Relaxed structures from a DFT study of the aqueous oxidation of the Si-H bond of SiHF2-H by H2O2; 3 further explicit waters, multistep oxidation

They can include metastable forms and fragments. Learned potentials proposed many of the starting structures.

The reactants' complex (2 F, 10 H, 5 O and 1 Si atoms, singlet), relaxed in B3LYP-D4 in a continuum of water:
18
pbc="F F F"
F -3.08 -1.752 1.025
Si -1.947 -1.263 -0.053
F -2.895 -0.765 -1.267
H -1.234 -2.506 -0.353
O 0.99 -1.279 -1.638
O -0.271 -0.592 -1.717
O 1.434 -1.117 0.997
O 0.468 1.902 -1.288
O 0.912 1.579 1.422
H -1.315 -0.133 0.629
H 1.202 -1.255 -0.659
H -0.018 0.378 -1.613
H 2.35 -1.314 1.248
H 1.304 -0.166 1.218
H -0.236 2.551 -1.443
H 0.605 1.892 -0.312
H 0.126 1.714 1.976
H 1.604 2.125 1.828

The products' complex (2 F, 10 H, 5 O and 1 Si atoms, singlet), relaxed in B3LYP-D4 in a continuum of water:
18
pbc="F F F"
F 2.133 1.115 -0.026
Si 2.089 0.09 -1.271
F 3.23 -0.984 -0.911
H -0.862 0.52 -1.564
O 0.652 -0.604 -1.398
O -0.246 -2.184 0.398
O -0.658 1.897 1.103
O -1.18 -0.515 2.291
O -1.529 1.227 -1.442
H 2.46 0.812 -2.483
H 0.28 -1.254 -0.693
H -0.985 -2.733 0.091
H 0.304 1.928 0.972
H -0.974 0.384 1.927
H -0.618 -1.612 1.126
H -0.693 -0.571 3.127
H -2.384 0.77 -1.449
H -1.017 1.717 0.2

An intermediate (2 F, 10 H, 5 O and 1 Si atoms, singlet), relaxed in B3LYP-D4 in a continuum of water:
18
pbc="F F F"
F -1.633 0.77 -0.963
Si -0.691 2.029 -1.416
F -1.78 2.698 -2.477
H 0.354 1.68 -2.39
O 0.803 1.241 -0.174
O 0.628 1.238 1.25
O -1.279 -0.684 1.433
O 0.293 -2.768 0.503
O 1.902 -0.99 -0.743
H -0.653 3.116 -0.433
H 1.261 0.34 -0.401
H -0.074 0.545 1.398
H -1.861 -0.73 2.209
H -1.841 -0.383 0.698
H 0.708 -3.24 1.242
H -0.316 -2.118 0.923
H 1.38 -1.7 -0.279
H 2.799 -1.046 -0.38

An intermediate (2 F, 10 H, 5 O and 1 Si atoms, singlet), relaxed in B3LYP-D4 in a continuum of water:
18
pbc="F F F"
F 1.818 -3.298 1.298
Si 0.908 -1.855 1.347
F 0.308 -2.127 -0.182
H 2.133 -1.02 1.431
O 0.074 -0.211 1.419
O -1.374 -0.314 1.391
O -1.756 2.753 -0.704
O 0.468 1.441 -0.439
O 0.71 -0.33 -2.306
H 0.029 -2.354 2.425
H 0.332 0.788 0.37
H -1.616 0.038 2.265
H -2.507 2.187 -0.46
H -1.938 3.029 -1.617
H 0.592 0.827 -1.244
H -0.402 1.953 -0.569
H 1.595 -0.394 -2.699
H 0.627 -1.112 -1.726
